Relaxed crystal structures

MnRhO2(SeO3) (Pmma), relaxed in r2SCAN+U+rVV10:
{"group": "Pmma", "cell": {"a": 12.684, "b": 2.982, "c": 5.542}, "sites": [["Mn", "2a", 0, 0, 0], ["Rh", "2d", 0, 0.5, 0.5], ["Se", "2e", 0.25, 0, 0.3756], ["O", "2e", 0.25, 0, 0.0834], ["O", "4i", 0.0893, 0, 0.3765], ["O", "4j", 0.0612, 0.5, 0.8245]]}

MnRhO2(SeO3) (P-1), relaxed in r2SCAN+U+rVV10:
{"group": "P-1", "cell": {"a": 5.14, "b": 7.649, "c": 6.314, "alpha": 121.22, "beta": 85.58, "gamma": 109.46}, "sites": [["Rh", "2i", 0.194, 0.3887, -0.0011], ["Mn", "2i", 0.5992, 0.202, -0.0057], ["Se", "2i", 0.0779, 0.1705, 0.3631], ["O", "2i", 0.3505, 0.0906, 0.1935], ["O", "2i", -0.023, 0.2884, 0.2304], ["O", "2i", 0.8018, 0.9273, 0.2443], ["O", "2i", 0.5624, 0.4772, 0.1833], ["O", "2i", 0.1703, 0.6896, 0.188]]}

MnRhO2(SeO3) (P-1), relaxed in r2SCAN+U+rVV10:
{"group": "P-1", "cell": {"a": 4.992, "b": 5.691, "c": 7.761, "alpha": 106.18, "beta": 95.43, "gamma": 84.62}, "sites": [["Mn", "2i", 0.7586, 0.0134, 0.093], ["Rh", "2i", 0.2549, 0.4674, 0.0955], ["Se", "2i", 0.8048, 0.7406, 0.3743], ["O", "2i", 0.5982, 0.6566, 0.161], ["O", "2i", 0.4149, 0.1577, 0.1432], ["O", "2i", 0.9522, 0.2513, -0.0081], ["O", "2i", 0.8708, 0.0128, 0.342], ["O", "2i", 1.0922, 0.5578, 0.335]]}

MnRhO2(SeO3) (Pc), relaxed in r2SCAN+U+rVV10:
{"group": "Pc", "cell": {"a": 26.318, "b": 4.777, "c": 5.713, "beta": 94.41}, "sites": [["Rh", "2a", 0, 0.7355, 0], ["Rh", "2a", 0.727, 0.7496, 0.8895], ["Rh", "2a", 0.8186, 0.7507, 0.5945], ["Rh", "2a", 0.9099, 0.7528, 0.2962], ["Mn", "2a", 0.1571, 0.7518, 0.0396], ["Mn", "2a", 0.3188, 0.7483, 0.0966], ["Mn", "2a", 0.4806, 0.7511, 0.1533], ["Mn", "2a", 0.6396, 0.7625, 0.1977], ["Se", "2a", 0.0731, 0.2196, 0.0327], ["Se", "2a", 0.2371, 0.2724, 0.0542], ["Se", "2a", 0.3991, 0.2277, 0.1391], ["Se", "2a", 0.5609, 0.2769, 0.1693], ["O", "2a", 0.0234, 0.1009, 0.1912], ["O", "2a", 0.0751, 0.5728, 0.0838], ["O", "2a", 0.1262, 0.1161, 0.2079], ["O", "2a", 0.1848, 0.3822, 0.874], ["O", "2a", 0.2365, 0.9226, 0.0017], ["O", "2a", 0.2884, 0.3823, 0.9072], ["O", "2a", 0.3467, 0.1181, 0.2824], ["O", "2a", 0.3986, 0.5775, 0.1913], ["O", "2a", 0.4501, 0.1165, 0.3228], ["O", "2a", 0.5075, 0.3764, 0.989], ["O", "2a", 0.562, 0.9247, 0.1153], ["O", "2a", 0.6093, 0.4106, 0.0158], ["O", "2a", 0.6581, 0.0757, 0.3817], ["O", "2a", 0.7034, 0.4266, 0.6874], ["O", "2a", 0.7507, 0.0739, 0.0927], ["O", "2a", 0.7949, 0.4225, 0.3924], ["O", "2a", 0.842, 0.0772, 0.7953], ["O", "2a", 0.8871, 0.4201, 0.098], ["O", "2a", 0.933, 0.0865, 0.4913], ["O", "2a", 0.9805, 0.3949, 0.8152]]}

MnRhO2(SeO3) (Pna21), relaxed in r2SCAN+U+rVV10:
{"group": "Pna2_1", "cell": {"a": 5.767, "b": 4.811, "c": 12.414}, "sites": [["Rh", "4a", 0.8346, 0.9843, 0], ["Mn", "4a", 0.8345, -0.0196, 0.3188], ["Se", "4a", 0.8426, 0.4629, 0.1527], ["O", "4a", 0.0168, 0.3528, 0.0451], ["O", "4a", 0.8972, 0.8172, 0.1569], ["O", "4a", 0.0068, 0.3381, 0.2583], ["O", "4a", 0.6634, 0.6587, 0.356], ["O", "4a", 0.6588, 0.641, 0.9611]]}

MnRhO2(SeO3) (P1), relaxed in r2SCAN+U+rVV10:
{"group": "P1", "cell": {"a": 6.099, "b": 4.835, "c": 31.705, "alpha": 85.63, "beta": 87.23, "gamma": 89.78}, "sites": [["Rh", "1a", 0, 0, 0], ["Rh", "1a", 0.8403, 0.6816, 0.6386], ["Rh", "1a", 0.0705, 0.6761, 0.719], ["Rh", "1a", 0.5672, 0.668, 0.7188], ["Rh", "1a", 0.8016, 0.1386, 0.7856], ["Rh", "1a", 0.3013, 0.1349, 0.7858], ["Rh", "1a", 0.0344, 0.6048, 0.8531], ["Rh", "1a", 0.5346, 0.6017, 0.8528], ["Rh", "1a", 0.7671, 0.0672, 0.9199], ["Rh", "1a", 0.2705, 0.0756, 0.9197], ["Mn", "1a", 0.51, 0.551, -0.0119], ["Mn", "1a", 0.9795, 0.9421, 0.1266], ["Mn", "1a", 0.4832, 0.4517, 0.1249], ["Mn", "1a", 0.9489, 0.8797, 0.255], ["Mn", "1a", 0.4482, 0.3805, 0.2547], ["Mn", "1a", 0.9168, 0.8154, 0.3838], ["Mn", "1a", 0.416, 0.3159, 0.384], ["Mn", "1a", 0.8832, 0.7497, 0.5122], ["Mn", "1a", 0.3861, 0.2577, 0.5139], ["Mn", "1a", 0.3445, 0.2204, 0.6508], ["Se", "1a", 1.019, 0.4415, 0.063], ["Se", "1a", 0.5299, 1.0131, 0.0602], ["Se", "1a", 0.9391, 0.4324, 0.1905], ["Se", "1a", 0.4384, 0.8922, 0.19], ["Se", "1a", 0.9582, 0.3271, 0.3194], ["Se", "1a", 0.4585, 0.8698, 0.3194], ["Se", "1a", 0.8749, 0.3038, 0.4482], ["Se", "1a", 0.3739, 0.7632, 0.4487], ["Se", "1a", 0.8912, 0.1856, 0.5758], ["Se", "1a", 0.4003, 0.7544, 0.5785], ["O", "1a", 0.1814, 0.3331, 0.0213], ["O", "1a", 0.7065, 0.1706, 0.0215], ["O", "1a", 0.0673, 0.7928, 0.0607], ["O", "1a", 0.5713, 0.6657, 0.0579], ["O", "1a", 0.1689, 0.3228, 0.1055], ["O", "1a", 0.663, 0.0822, 0.1053], ["O", "1a", 0.7954, 0.5639, 0.1478], ["O", "1a", 0.2926, 0.8004, 0.1479], ["O", "1a", 0.8917, 0.0845, 0.1906], ["O", "1a", 0.3919, 0.2403, 0.1901], ["O", "1a", 0.773, 0.5226, 0.2327], ["O", "1a", 0.2741, 0.7614, 0.2327], ["O", "1a", 0.1236, 0.2386, 0.2768], ["O", "1a", 0.6238, 1.0006, 0.2769], ["O", "1a", 1.005, 0.6753, 0.3193], ["O", "1a", 0.5052, 0.5213, 0.3193], ["O", "1a", 0.1025, 0.1962, 0.3618], ["O", "1a", 0.6027, 0.9582, 0.3618], ["O", "1a", 0.7298, 0.4362, 0.406], ["O", "1a", 0.231, 0.675, 0.406], ["O", "1a", 0.8275, 0.956, 0.4481], ["O", "1a", 0.3274, 0.1113, 0.4486], ["O", "1a", 0.7098, 0.3927, 0.4909], ["O", "1a", 0.207, 0.6293, 0.4908], ["O", "1a", 0.0621, 0.1093, 0.5333], ["O", "1a", 0.5562, 0.8687, 0.5334], ["O", "1a", 0.9382, 0.5348, 0.5779], ["O", "1a", 0.4408, 0.4049, 0.5807], ["O", "1a", 0.0332, 0.036, 0.6174], ["O", "1a", 0.5574, 0.8734, 0.6172], ["O", "1a", 0.6106, 0.4392, 0.6698], ["O", "1a", 0.0881, 0.4959, 0.6655], ["O", "1a", 0.8187, 0.8748, 0.6903], ["O", "1a", 0.3265, 0.8874, 0.6934], ["O", "1a", 0.8148, 0.4635, 0.7446], ["O", "1a", 0.312, 0.4518, 0.7431], ["O", "1a", 0.0574, 0.9559, 0.76], ["O", "1a", 0.5587, 0.9552, 0.7595], ["O", "1a", 0.0443, 0.3132, 0.8127], ["O", "1a", 0.5445, 0.3126, 0.8124], ["O", "1a", 0.7907, 0.8066, 0.826], ["O", "1a", 0.2914, 0.8057, 0.8261], ["O", "1a", 0.7786, 0.3964, 0.8792], ["O", "1a", 0.2777, 0.3963, 0.8787], ["O", "1a", 0.0275, 0.8885, 0.8941], ["O", "1a", 0.5241, 0.8767, 0.8956], ["O", "1a", 0.0045, 0.2457, 0.9483], ["O", "1a", 0.5136, 0.2611, 0.9453], ["O", "1a", 0.7863, 0.7887, 0.9689], ["O", "1a", 0.261, 0.841, 0.9732]]}

MnRhO2(SeO3) (P212121), relaxed in r2SCAN+U+rVV10:
{"group": "P2_12_12_1", "cell": {"a": 6.902, "b": 10.25, "c": 5.09}, "sites": [["Mn", "4a", 0.0942, 0.0543, 0.0108], ["Rh", "4a", 0.0914, 0.4436, 0.0131], ["Se", "4a", 0.3254, 0.2564, 0.4238], ["O", "4a", 0.1716, 0.9531, 0.3144], ["O", "4a", 0.1532, 0.5558, 0.3254], ["O", "4a", -0.0233, 0.1128, 0.664], ["O", "4a", -0.017, 0.3633, 0.6697], ["O", "4a", 0.1627, 0.26, 0.1634]]}

GaRhO2(SeO3) (P212121), no spin, relaxed in r2SCAN+U+rVV10:
{"group": "P2_12_12_1", "cell": {"a": 6.902, "b": 9.936, "c": 5.112}, "sites": [["Ga", "4a", 0.1001, 0.057, 0.0231], ["Rh", "4a", 0.0911, 0.442, 0.0032], ["Se", "4a", 0.3192, 0.2541, 0.4277], ["O", "4a", 0.172, 0.9524, 0.3236], ["O", "4a", 0.1507, 0.5547, 0.3189], ["O", "4a", -0.0271, 0.1166, 0.6716], ["O", "4a", -0.0208, 0.3709, 0.6535], ["O", "4a", 0.1619, 0.2507, 0.1553]]}

GaRhO2(SeO3) (Pna21), no spin, relaxed in r2SCAN+U+rVV10:
{"group": "Pna2_1", "cell": {"a": 5.608, "b": 4.987, "c": 12.342}, "sites": [["Rh", "4a", 0.8549, 0.9782, 0], ["Ga", "4a", 0.8047, -0.052, 0.3254], ["Se", "4a", 0.8617, 0.4685, 0.1534], ["O", "4a", 0.0322, 0.3498, 0.0444], ["O", "4a", 0.9054, 0.8136, 0.1547], ["O", "4a", 0.0456, 0.3689, 0.2571], ["O", "4a", 0.6331, 0.6318, 0.3503], ["O", "4a", 0.6793, 0.6468, 0.9552]]}

MnRhO2(SeO3) (P21/c), relaxed in r2SCAN+U+rVV10:
{"group": "P2_1/n", "cell": {"a": 5.096, "b": 6.907, "c": 10.25, "beta": 87.46}, "sites": [["Mn", "4e", 0.7654, 0.0924, 0.0563], ["Rh", "4e", 0.7601, 0.0928, 0.4454], ["Se", "4e", 0.1723, 0.3256, 0.2523], ["O", "4e", 0.068, 0.1538, 0.9472], ["O", "4e", 0.0705, 0.1682, 0.5471], ["O", "4e", 0.4277, 0.9855, 0.1301], ["O", "4e", 0.4135, 0.9744, 0.3797], ["O", "4e", 0.9142, 0.1611, 0.2578]]}

MnRhO2(SeO3) (Pna21), relaxed in r2SCAN+U+rVV10:
{"group": "Pna2_1", "cell": {"a": 6.915, "b": 5.095, "c": 10.213}, "sites": [["Mn", "4a", 0.0826, 0.7639, 0.054], ["Rh", "4a", 0.1026, 0.7607, 0.4408], ["Se", "4a", 0.327, 0.1741, 0.2498], ["O", "4a", 0.1513, 0.0546, 0.9433], ["O", "4a", 0.1729, 0.0829, 0.5462], ["O", "4a", 0.9661, 0.4165, 0.1119], ["O", "4a", 0.9943, 0.4186, 0.3625], ["O", "4a", 0.1646, 0.9128, 0.2557]]}

MnRhO2(SeO3) (P21/c), relaxed in r2SCAN+U+rVV10:
{"group": "P2_1/c", "cell": {"a": 10.283, "b": 5.153, "c": 6.916, "beta": 88.73}, "sites": [["Mn", "4e", 0.0561, 0.7666, 0.0929], ["Rh", "4e", 0.4478, 0.7551, 0.0933], ["Se", "4e", 0.2541, 0.1633, 0.3247], ["O", "4e", 0.9586, 0.0807, 0.1621], ["O", "4e", 0.5535, 0.0618, 0.1589], ["O", "4e", 0.1315, 0.4391, 0.9747], ["O", "4e", 0.3801, 0.4042, 0.9861], ["O", "4e", 0.2644, 0.9031, 0.1668]]}

MnRhO2(SeO3) (P-1), relaxed in r2SCAN+U+rVV10:
{"group": "P-1", "cell": {"a": 3.9, "b": 10.101, "c": 5.287, "alpha": 87.27, "beta": 113.68, "gamma": 88.94}, "sites": [["Mn", "2i", 0.1473, 0.0515, 0.8115], ["Rh", "2i", 0.1602, 0.4426, 0.8082], ["Se", "2i", 0.6054, 0.2657, 0.3713], ["O", "2i", 0.3324, 0.9587, 0.1592], ["O", "2i", 0.3336, 0.5231, 0.1683], ["O", "2i", 0.9188, 0.1329, 0.428], ["O", "2i", 0.9664, 0.3794, 0.4016], ["O", "2i", 0.3444, 0.2595, 0.0223]]}

MnRhO2(SeO3) (P21/c), relaxed in HSE06+D3:
{"group": "P2_1/n", "cell": {"a": 5.065, "b": 6.874, "c": 10.2, "beta": 87.02}, "sites": [["Mn", "4e", 0.7653, 0.0921, 0.0547], ["Rh", "4e", 0.7604, 0.0924, 0.4457], ["Se", "4e", 0.1697, 0.3272, 0.2516], ["O", "4e", 0.0699, 0.1521, 0.9492], ["O", "4e", 0.074, 0.1695, 0.5436], ["O", "4e", 0.4315, 0.9871, 0.1312], ["O", "4e", 0.417, 0.9714, 0.3798], ["O", "4e", 0.9174, 0.1608, 0.2588]]}
